Relaxed structures from a DFT study of these cases:
- an N vacancy with added 2 F near the interface of Si3N4 on Si(001)
- an N vacancy near the interface of Si3N4 on Si(001)

They can include metastable forms and reference structures, such as a clean host or a free molecule. Learned potentials proposed many of the starting structures, and made any amorphous part.

A periodic cell (F2H18N71Si163, net moment 1 μB), relaxed in r2SCAN:
254
Lattice="11.5491 0 0 0 11.5491 0 0.5542 0.4135 28.1478" pbc="T T T"
N 6.853 3.53 0.023
Si 6.56 8.951 0.048
N 11.394 5.026 0.088
N 6.555 10.639 0.123
H 0.099 5.991 0.261
N 4.032 3.929 0.465
N 4.157 0.227 0.575
Si 9.711 0.453 0.799
Si 9.919 4.557 0.981
Si 9.712 8.461 0.979
Si 2.474 3.457 1.144
Si 5.636 3.796 1.212
Si 2.55 11.518 1.239
Si 2.817 7.726 1.32
Si 5.646 11.416 1.413
Si 5.21 7.833 1.546
Si 9.969 2.368 2.213
Si 2.125 5.666 2.336
Si 9.768 6.388 2.378
Si 5.885 5.807 2.504
Si 9.629 10.204 2.484
Si 5.995 1.918 2.573
Si 2.167 9.635 2.572
Si 2.269 1.804 2.702
Si 5.718 9.678 2.928
Si 8.04 2.163 3.717
Si 0.189 6.06 3.694
Si 0.205 2.15 3.779
Si 7.873 6.049 3.768
Si 0.104 9.885 3.759
Si 3.967 5.774 3.881
Si 4.149 1.931 4.048
Si 7.826 9.849 3.952
Si 3.842 9.735 4.217
Si 0.195 4.11 5.097
Si 7.937 4.079 5.109
Si 0.177 7.929 5.134
Si 0.176 0.227 5.181
Si 7.9 0.274 5.217
Si 7.859 7.886 5.237
Si 4.053 3.928 5.291
Si 3.957 7.701 5.313
Si 4.012 0.124 5.485
Si 6.027 4.032 6.547
Si 9.843 4.059 6.498
Si 9.821 7.863 6.542
Si 9.823 0.185 6.581
Si 2.072 4.033 6.554
Si 5.939 7.842 6.593
Si 2.03 7.85 6.608
Si 2.021 0.207 6.678
Si 6.02 0.191 6.671
Si 9.831 2.153 7.898
Si 2.069 5.933 7.95
Si 5.98 5.931 7.944
Si 9.835 5.946 7.913
Si 9.826 9.78 7.929
Si 5.989 2.15 7.966
Si 2.052 2.156 7.977
Si 2.081 9.775 7.964
Si 5.987 9.765 7.961
Si 4.024 2.157 9.284
Si 7.93 2.151 9.29
Si 11.701 2.155 9.338
Si 7.911 5.939 9.277
Si 11.727 5.936 9.324
Si 4.026 5.96 9.275
Si 4.035 9.786 9.291
Si 7.91 9.758 9.312
Si 11.73 9.758 9.338
Si 4.037 0.191 10.589
Si 7.917 0.197 10.589
Si 11.733 0.185 10.621
Si 4.021 4.071 10.668
Si 7.907 4.061 10.685
Si 11.733 4.066 10.729
Si 7.916 7.823 10.671
Si 11.746 7.829 10.723
Si 4.04 7.858 10.677
Si 5.977 0.228 11.909
Si 2.124 0.212 11.951
Si 5.95 4.077 12.015
Si 5.986 7.84 12.02
Si 9.818 11.682 11.964
Si 2.132 4.09 12.08
Si 9.813 4.07 12.074
Si 9.81 7.791 12.069
Si 2.137 7.857 12.094
Si 6.049 9.85 13.225
Si 2.17 2.115 13.344
Si 5.906 2.129 13.31
Si 9.832 2.069 13.274
Si 9.81 9.753 13.328
Si 2.101 9.869 13.329
Si 5.96 5.947 13.467
Si 9.817 5.93 13.551
Si 2.167 5.956 13.562
Si 7.877 2.016 14.537
Si 4.125 10.007 14.499
Si 11.762 2.049 14.605
Si 7.899 9.749 14.679
Si 11.717 9.792 14.699
Si 4.041 2.239 14.791
Si 7.84 5.862 14.896
Si 11.769 5.944 14.933
Si 4.126 6.023 14.976
Si 4.162 8.237 15.944
Si 4.121 0.251 16.027
Si 7.894 11.726 15.955
Si 11.583 11.738 16.007
Si 7.896 3.754 16.062
Si 11.738 3.842 16.092
Si 7.79 7.873 16.143
Si 11.848 7.97 16.207
Si 4.121 4.039 16.415
Si 2.08 11.236 16.932
H 9.638 9.783 17.158
Si 9.813 3.171 17.285
Si 9.765 8.29 17.299
Si 9.693 0.704 17.377
Si 2.36 8.589 17.36
Si 6.054 11.703 17.387
Si 5.921 8.53 17.462
Si 6.19 3.257 17.628
Si 2.018 3.784 17.576
F 2.486 2.351 18.19
N 6.078 10.134 18.18
N 2.093 10.125 18.269
N 6.266 1.573 18.445
N 2.761 7.365 18.541
N 5.649 7.369 18.731
F 0.531 0.984 18.837
H 6.392 6.681 18.829
N 9.781 4.016 18.868
H 11.584 7.21 18.931
H 6.81 10.086 18.903
N 6.645 4.339 18.962
N 1.314 4.577 18.991
Si 4.179 6.821 19.408
N 4.004 5.088 19.459
N 11.07 9.921 19.519
Si 1.36 7.332 19.564
Si 9.801 8.682 19.609
Si 9.805 11.135 19.556
Si 8.218 4.064 19.691
Si 11.306 4.208 19.745
Si 1.21 10.157 19.791
N 8.63 9.97 20.075
Si 6.395 1.685 20.215
Si 5.357 4.285 20.198
Si 2.46 4.924 20.306
Si 11.915 1.169 20.436
N 1.652 8.747 20.543
N 7.799 2.623 20.643
N 11.914 2.831 20.642
N 5.084 2.692 20.709
N 10.323 0.642 20.778
N 1.745 6.36 20.868
H 3.975 10.276 20.88
N 1.489 11.494 20.937
N 9.29 7.732 20.993
H 9.701 1.391 21.076
N 8.385 5.05 21.103
H 6.074 8.628 21.081
N 4.164 7.17 21.19
N 10.958 5.058 21.255
N 5.977 0.542 21.498
Si 2.593 7.757 21.544
H 6.503 5.785 21.604
Si 8.308 9.162 21.603
N 5.774 5.085 21.677
Si 9.602 6.138 21.69
N 3.072 4.363 21.83
N 6.583 9.178 21.773
N 3.965 10.389 21.896
Si 8.249 3.609 22.026
Si 11.218 3.511 22.054
Si 4.87 1.775 22.16
Si 4.28 5.701 22.222
Si 5.684 10.556 22.301
Si 2.633 11.453 22.289
N 3.159 1.556 22.386
N 9.748 2.833 22.427
H 11.587 8.757 22.477
Si 2.496 3.09 22.848
H 11.008 11.482 22.821
N 11.307 7.97 23.052
N 2.415 8.089 23.134
N 0.802 3.021 23.205
N 8.951 9.524 23.223
N 9.296 6.402 23.427
N 7.942 3.811 23.743
N 5.431 2.023 23.815
Si 9.817 8.078 23.832
N 10.887 11.492 23.834
N 8.213 0.941 23.857
Si 9.071 2.425 23.934
N 4.213 5.939 23.924
Si 1.103 7.426 23.934
N 2.106 10.828 23.866
N 6.042 10.816 24.008
N 1.352 5.782 24.087
Si 9.217 11.07 24.176
H 4.44 7.916 24.253
Si 6.578 0.874 24.445
N 3.067 3.519 24.384
Si 2.668 9.233 24.359
H 0.59 5.275 24.53
Si 8.382 5.329 24.493
Si 2.817 5.197 24.748
N 4.304 8.808 24.718
Si 11.967 2.733 24.839
Si 0.788 11.524 24.802
N 7.036 6.307 24.893
Si 5.492 5.634 25.024
N 10.261 2.505 25.087
Si 4.458 2.788 25.07
N 1.398 8.412 25.346
Si 5.559 9.763 25.299
N 1.276 1.479 25.541
N 10.092 8.391 25.558
N 5.231 4.131 25.792
N 11.941 4.079 25.896
N 8.796 10.83 25.853
N 9.113 4.888 26.02
N 6.572 1.008 26.189
N 11.882 10.698 26.172
N 3.916 1.723 26.314
Si 10.303 3.724 26.259
N 6.979 8.836 26.29
Si 11.658 9.02 26.28
Si 8.816 9.22 26.358
N 2.807 5.334 26.488
Si 6.761 7.074 26.454
N 4.748 10.576 26.53
N 5.188 6.51 26.577
Si 2.298 1.711 26.942
Si 5.033 0.632 27.003
H 4.044 10.032 27.012
Si 8 11.935 27.03
Si 4.434 5.055 27.073
Si 1.409 4.57 27.157
H 10.263 3.26 27.643
Si 8.579 5.084 27.688
N 7.785 6.583 27.697
Si 11.999 11.062 27.845
N 9.038 1.323 27.895
N 2.049 3.177 27.937
H 2.993 8.328 28.037
N 11.606 9.228 28.047
N 2.036 11.878 28
H 7.746 2.976 28.114
H 8.379 7.313 28.081
N 8.842 9 28.068

A periodic cell (F2H18N71Si163, charge +1), relaxed in r2SCAN:
254
Lattice="11.5491 0 0 0 11.5491 0 0.5542 0.4135 28.1478" pbc="T T T"
N 6.848 3.525 0.028
N 11.388 5.021 0.087
Si 6.557 8.946 0.056
N 6.552 10.634 0.129
H 0.092 5.987 0.259
N 4.027 3.926 0.469
N 4.154 0.221 0.58
Si 9.709 0.449 0.802
Si 9.916 4.552 0.986
Si 9.709 8.455 0.985
Si 2.47 3.455 1.149
Si 5.631 3.794 1.217
Si 2.547 11.516 1.247
Si 2.811 7.724 1.326
Si 5.644 11.414 1.418
Si 5.205 7.831 1.552
Si 9.966 2.365 2.216
Si 2.121 5.664 2.341
Si 9.765 6.385 2.381
Si 5.881 5.806 2.508
Si 9.625 10.203 2.486
Si 5.992 1.917 2.578
Si 2.163 9.634 2.579
Si 2.266 1.804 2.709
Si 5.715 9.677 2.933
Si 8.037 2.166 3.72
Si 0.185 6.061 3.698
Si 0.202 2.154 3.784
Si 7.869 6.052 3.771
Si 0.099 9.888 3.763
Si 3.964 5.776 3.886
Si 7.823 9.852 3.955
Si 4.147 1.937 4.054
Si 3.839 9.738 4.221
Si 0.19 4.115 5.102
Si 7.933 4.083 5.111
Si 0.172 7.933 5.136
Si 0.171 0.231 5.183
Si 7.897 0.278 5.218
Si 7.856 7.89 5.238
Si 4.052 3.933 5.299
Si 3.954 7.704 5.317
Si 4.008 0.128 5.488
Si 9.837 4.067 6.503
Si 9.816 7.87 6.544
Si 9.818 0.192 6.584
Si 2.069 4.041 6.557
Si 6.028 4.041 6.555
Si 5.937 7.849 6.595
Si 2.026 7.857 6.608
Si 2.017 0.214 6.679
Si 6.018 0.198 6.673
Si 9.826 2.161 7.9
Si 9.828 5.957 7.918
Si 9.821 9.788 7.93
Si 2.048 2.163 7.976
Si 5.988 2.156 7.97
Si 2.065 5.942 7.952
Si 5.982 5.943 7.951
Si 2.077 9.782 7.963
Si 5.984 9.772 7.961
Si 4.019 2.167 9.281
Si 7.927 2.161 9.296
Si 11.696 2.165 9.336
Si 11.721 5.945 9.324
Si 4.023 5.97 9.274
Si 7.91 5.96 9.294
Si 4.031 9.794 9.288
Si 7.906 9.771 9.314
Si 11.726 9.766 9.336
Si 4.035 0.201 10.583
Si 7.914 0.206 10.595
Si 11.729 0.194 10.616
Si 4.016 4.081 10.664
Si 7.899 4.074 10.689
Si 11.726 4.074 10.727
Si 11.741 7.838 10.721
Si 4.038 7.869 10.675
Si 7.915 7.851 10.693
Si 2.12 0.227 11.941
Si 5.97 0.246 11.909
Si 5.94 4.091 12.017
Si 5.973 7.858 12.034
Si 9.821 11.699 11.968
Si 2.126 4.1 12.073
Si 9.806 4.086 12.072
Si 9.819 7.818 12.09
Si 2.133 7.854 12.086
Si 6.046 9.877 13.236
Si 2.167 2.127 13.335
Si 5.902 2.142 13.311
Si 9.819 2.087 13.27
Si 2.1 9.874 13.303
Si 9.821 9.786 13.358
Si 5.952 5.957 13.474
Si 9.806 5.944 13.551
Si 2.162 5.96 13.559
Si 7.87 2.027 14.54
Si 4.103 10.001 14.495
Si 11.756 2.076 14.588
Si 7.895 9.758 14.691
Si 11.753 9.795 14.72
Si 4.032 2.251 14.785
Si 7.832 5.866 14.898
Si 11.761 5.952 14.92
Si 4.113 6.017 14.981
Si 4.157 8.238 15.944
Si 11.572 0.235 16.015
Si 4.113 0.257 16.023
Si 7.88 11.735 15.957
Si 7.887 3.76 16.067
Si 11.716 3.861 16.081
Si 7.781 7.874 16.142
Si 11.834 7.958 16.219
Si 4.123 4.035 16.429
Si 2.057 11.419 17.057
H 9.636 9.784 17.154
Si 9.803 3.175 17.286
Si 9.75 8.291 17.306
Si 9.672 0.704 17.391
Si 2.361 8.543 17.364
Si 6.05 11.699 17.401
Si 2 3.768 17.546
Si 5.916 8.529 17.471
Si 6.192 3.255 17.639
F 2.41 2.241 18.032
N 2.065 10.144 18.202
N 6.067 10.132 18.19
N 6.26 1.567 18.449
N 2.766 7.342 18.536
N 5.648 7.36 18.73
F 0.529 0.951 18.843
H 6.399 6.682 18.834
N 9.783 4.002 18.872
H 11.589 7.175 18.908
H 6.783 10.083 18.929
N 6.648 4.331 18.969
N 1.331 4.518 18.993
Si 4.188 6.803 19.418
N 4.011 5.073 19.458
N 11.06 9.902 19.509
Si 1.358 7.304 19.556
Si 9.784 8.666 19.616
Si 9.794 11.118 19.567
Si 8.22 4.051 19.7
Si 11.308 4.18 19.752
Si 1.193 10.138 19.781
N 8.622 9.955 20.081
Si 6.394 1.673 20.227
Si 5.362 4.274 20.208
Si 2.469 4.9 20.308
Si 11.912 1.145 20.455
N 1.67 8.73 20.505
N 7.8 2.609 20.645
N 11.91 2.804 20.647
N 5.082 2.68 20.712
N 10.323 0.618 20.787
N 1.745 6.34 20.858
H 3.984 10.272 20.879
N 1.498 11.468 20.921
N 9.283 7.713 20.992
H 9.708 1.366 21.108
N 8.389 5.033 21.11
H 6.064 8.604 21.098
N 4.161 7.156 21.188
N 10.962 5.037 21.255
N 5.973 0.527 21.5
Si 2.591 7.744 21.539
H 6.509 5.771 21.618
Si 8.302 9.144 21.616
N 5.774 5.076 21.682
Si 9.605 6.123 21.699
N 3.076 4.348 21.832
N 6.579 9.162 21.78
N 3.965 10.373 21.896
Si 8.251 3.591 22.034
Si 11.217 3.491 22.062
Si 4.867 1.762 22.167
Si 4.28 5.687 22.231
Si 5.683 10.542 22.311
Si 2.636 11.434 22.294
N 3.154 1.541 22.38
N 9.748 2.81 22.429
H 11.58 8.78 22.525
H 11.007 11.457 22.828
Si 2.495 3.075 22.854
N 11.299 7.957 23.047
N 2.403 8.084 23.123
N 0.802 3.004 23.208
N 8.95 9.509 23.227
N 9.299 6.387 23.432
N 7.944 3.797 23.747
N 5.428 2.011 23.818
Si 9.814 8.063 23.843
N 10.885 11.477 23.84
N 8.21 0.928 23.859
Si 9.07 2.41 23.943
N 4.21 5.932 23.927
Si 1.098 7.413 23.933
N 2.102 10.816 23.863
N 6.04 10.804 24.013
N 1.351 5.769 24.081
Si 9.214 11.058 24.185
H 4.436 7.903 24.258
N 3.068 3.509 24.385
Si 2.664 9.221 24.36
Si 6.576 0.863 24.453
H 0.591 5.263 24.531
Si 8.381 5.315 24.502
N 4.299 8.8 24.714
Si 11.968 2.723 24.846
Si 2.814 5.186 24.753
Si 0.788 11.515 24.808
N 7.036 6.298 24.895
Si 5.491 5.627 25.03
N 10.261 2.494 25.092
Si 4.458 2.778 25.077
N 1.393 8.4 25.341
Si 5.554 9.751 25.307
N 1.278 1.469 25.544
N 10.089 8.382 25.564
N 5.229 4.124 25.794
N 11.941 4.072 25.895
N 8.794 10.821 25.859
N 9.111 4.876 26.026
N 6.569 0.999 26.193
N 11.887 10.687 26.177
N 3.915 1.715 26.319
Si 10.303 3.714 26.265
N 6.975 8.829 26.293
Si 11.658 9.01 26.286
Si 8.812 9.211 26.365
N 2.803 5.327 26.489
Si 6.759 7.067 26.458
N 4.741 10.567 26.534
N 5.185 6.504 26.577
Si 5.03 0.623 27.009
Si 2.296 1.704 26.95
H 4.04 10.024 27.021
Si 7.997 11.929 27.036
Si 4.431 5.05 27.076
Si 1.406 4.564 27.161
H 10.273 3.253 27.65
Si 8.576 5.076 27.695
N 7.784 6.576 27.7
N 9.038 1.32 27.895
N 2.046 3.172 27.941
Si 11.998 11.055 27.851
H 2.989 8.327 28.043
N 2.034 11.872 28.007
H 7.739 2.97 28.119
H 8.375 7.306 28.087
N 8.838 8.993 28.074
N 11.604 9.219 28.052

A periodic cell (F2H18N71Si163, charge +1), relaxed in r2SCAN:
254
Lattice="11.5491 0 0 0 11.5491 0 0.5542 0.4135 28.1478" pbc="T T T"
N 6.855 3.531 0.029
N 11.396 5.027 0.096
Si 6.562 8.952 0.058
N 6.555 10.64 0.129
H 0.102 5.991 0.272
N 4.034 3.925 0.476
N 4.156 0.226 0.582
Si 9.712 0.455 0.805
Si 9.92 4.558 0.987
Si 9.712 8.464 0.987
Si 2.475 3.455 1.153
Si 5.639 3.796 1.219
Si 2.549 11.517 1.246
Si 2.813 7.722 1.321
Si 5.646 11.416 1.42
Si 5.207 7.832 1.549
Si 9.968 2.37 2.217
Si 2.123 5.663 2.339
Si 9.766 6.39 2.381
Si 5.884 5.807 2.507
Si 9.626 10.207 2.489
Si 5.995 1.918 2.579
Si 2.163 9.631 2.573
Si 2.266 1.803 2.709
Si 5.714 9.676 2.931
Si 8.039 2.164 3.72
Si 0.186 6.058 3.696
Si 0.201 2.151 3.784
Si 7.87 6.05 3.77
Si 0.1 9.884 3.76
Si 3.964 5.773 3.882
Si 7.822 9.849 3.953
Si 4.147 1.934 4.051
Si 3.836 9.733 4.216
Si 0.187 4.112 5.102
Si 7.931 4.08 5.11
Si 0.171 7.928 5.133
Si 0.17 0.226 5.18
Si 7.895 0.274 5.215
Si 7.854 7.887 5.236
Si 4.048 3.93 5.295
Si 3.951 7.699 5.311
Si 4.004 0.124 5.481
Si 9.833 4.06 6.502
Si 9.815 7.861 6.539
Si 9.816 0.183 6.579
Si 2.066 4.035 6.555
Si 6.023 4.036 6.55
Si 2.024 7.849 6.605
Si 5.932 7.843 6.588
Si 2.014 0.207 6.674
Si 6.011 0.193 6.664
Si 9.821 2.149 7.894
Si 2.061 5.936 7.949
Si 5.975 5.937 7.946
Si 9.822 5.95 7.916
Si 5.973 9.768 7.949
Si 9.817 9.777 7.924
Si 5.979 2.148 7.961
Si 2.044 2.155 7.972
Si 2.073 9.774 7.957
Si 7.917 2.146 9.284
Si 4.014 2.156 9.276
Si 11.692 2.152 9.331
Si 11.716 5.934 9.32
Si 4.018 5.961 9.272
Si 7.9 5.952 9.289
Si 4.025 9.784 9.283
Si 7.893 9.761 9.296
Si 11.722 9.754 9.329
Si 4.028 0.189 10.577
Si 7.905 0.189 10.58
Si 11.724 0.179 10.61
Si 4.01 4.069 10.659
Si 7.889 4.056 10.673
Si 11.72 4.061 10.72
Si 11.733 7.828 10.716
Si 4.027 7.859 10.673
Si 7.89 7.85 10.678
Si 2.115 0.207 11.937
Si 5.966 0.22 11.899
Si 5.936 4.071 12.008
Si 5.955 7.841 12.04
Si 9.809 11.688 11.953
Si 2.119 4.09 12.066
Si 9.793 4.074 12.053
Si 2.126 7.832 12.086
Si 9.795 7.821 12.06
Si 6.026 9.863 13.244
Si 2.162 2.11 13.323
Si 5.91 2.115 13.293
Si 9.813 2.073 13.254
Si 9.804 9.78 13.345
Si 2.091 9.855 13.303
Si 5.938 5.929 13.472
Si 9.766 5.949 13.502
Si 2.147 5.939 13.563
Si 7.87 2.015 14.533
Si 4.084 9.945 14.518
Si 11.749 2.063 14.57
Si 7.886 9.74 14.687
Si 11.736 9.791 14.709
Si 4.04 2.172 14.756
Si 7.822 5.854 14.887
Si 11.692 5.976 14.862
Si 4.114 5.933 14.992
Si 7.879 11.721 15.945
Si 11.618 3.87 16.012
Si 4.162 8.171 15.958
Si 4.106 11.771 16.047
Si 11.569 11.781 16.001
Si 7.873 3.749 16.063
Si 7.785 7.858 16.142
Si 11.825 7.968 16.207
Si 4.135 3.86 16.444
F 2.076 5.842 16.841
Si 2.035 11.395 17.058
H 9.611 9.792 17.162
Si 9.784 3.166 17.288
Si 9.751 8.3 17.305
Si 9.676 0.702 17.369
Si 1.916 4.308 17.369
Si 2.375 8.544 17.386
Si 6.063 11.676 17.409
Si 5.927 8.505 17.478
Si 6.203 3.212 17.644
N 2.073 10.144 18.217
N 6.08 10.111 18.192
N 6.285 1.539 18.46
N 2.82 7.468 18.65
F 0.868 1.207 18.778
H 6.408 6.645 18.816
N 5.689 7.363 18.767
N 9.793 3.993 18.875
H 11.634 7.214 18.912
H 6.79 10.063 18.936
N 6.648 4.318 18.956
N 1.33 4.535 19.002
N 4.014 5.104 19.455
Si 4.217 6.837 19.46
N 11.091 9.919 19.484
Si 9.838 11.137 19.521
Si 1.378 7.353 19.606
Si 9.803 8.687 19.614
Si 8.223 4.055 19.695
Si 11.318 4.201 19.76
Si 1.215 10.144 19.8
N 8.665 9.998 20.092
Si 6.405 1.672 20.233
Si 5.358 4.277 20.196
Si 2.477 4.915 20.31
Si 0.476 1.22 20.381
N 10.417 0.713 20.634
N 7.806 2.616 20.646
N 1.644 8.761 20.593
N 5.081 2.679 20.698
N 0.416 2.86 20.677
H 9.799 1.469 20.931
N 1.761 6.354 20.882
H 3.996 10.276 20.886
N 1.533 11.498 20.896
N 9.298 7.738 20.991
N 8.391 5.046 21.1
H 6.096 8.627 21.083
N 4.183 7.168 21.227
N 10.96 5.061 21.26
N 5.979 0.538 21.509
H 6.518 5.763 21.609
Si 2.611 7.754 21.576
Si 8.325 9.173 21.615
N 5.781 5.071 21.674
Si 9.603 6.141 21.694
N 3.088 4.354 21.832
N 6.602 9.186 21.769
N 3.977 10.379 21.902
Si 8.263 3.603 22.029
Si 11.229 3.517 22.076
Si 4.872 1.774 22.167
Si 4.295 5.687 22.242
Si 5.695 10.552 22.316
Si 2.648 11.444 22.295
N 3.158 1.552 22.386
N 9.761 2.816 22.417
H 11.603 8.769 22.517
H 11.022 11.491 22.822
Si 2.5 3.089 22.86
N 11.314 7.965 23.064
N 0.81 3.028 23.224
N 2.422 8.079 23.159
N 8.965 9.527 23.228
N 9.296 6.405 23.427
N 7.959 3.809 23.74
N 5.435 2.022 23.818
Si 9.823 8.076 23.845
N 10.892 11.5 23.833
N 8.217 0.939 23.858
Si 9.082 2.418 23.934
N 4.222 5.931 23.937
N 2.105 10.821 23.862
Si 1.106 7.42 23.956
N 6.05 10.812 24.017
N 1.358 5.775 24.099
Si 9.223 11.072 24.186
H 4.446 7.913 24.266
N 3.077 3.516 24.391
Si 2.672 9.229 24.379
Si 6.584 0.873 24.453
H 0.6 5.267 24.55
Si 8.388 5.328 24.5
N 4.31 8.807 24.728
Si 2.824 5.192 24.762
Si 0.792 11.525 24.807
Si 11.973 2.732 24.855
N 7.042 6.305 24.899
Si 5.5 5.629 25.04
N 10.266 2.505 25.09
Si 4.466 2.785 25.081
Si 5.566 9.76 25.312
N 1.401 8.411 25.362
N 1.285 1.477 25.546
N 10.093 8.39 25.567
N 5.239 4.126 25.803
N 11.944 4.077 25.909
N 8.8 10.83 25.858
N 9.116 4.887 26.025
N 6.575 1.008 26.194
N 11.882 10.7 26.174
N 3.92 1.721 26.321
Si 10.304 3.721 26.267
N 6.981 8.837 26.295
Si 11.659 9.022 26.292
Si 8.816 9.221 26.366
N 2.812 5.33 26.498
Si 6.766 7.074 26.462
N 4.748 10.576 26.536
N 5.194 6.506 26.587
Si 5.036 0.631 27.012
Si 2.303 1.709 26.952
H 4.053 10.029 27.027
Si 8.002 11.937 27.037
Si 4.439 5.051 27.085
Si 1.413 4.569 27.169
H 10.262 3.255 27.649
Si 8.582 5.084 27.695
N 7.793 6.584 27.703
N 9.041 1.326 27.898
N 2.052 3.175 27.946
Si 11.999 11.066 27.85
H 2.99 8.323 28.037
N 2.038 11.876 28.005
H 7.747 2.976 28.118
H 8.386 7.314 28.088
N 8.843 9.003 28.076
N 11.606 9.233 28.055
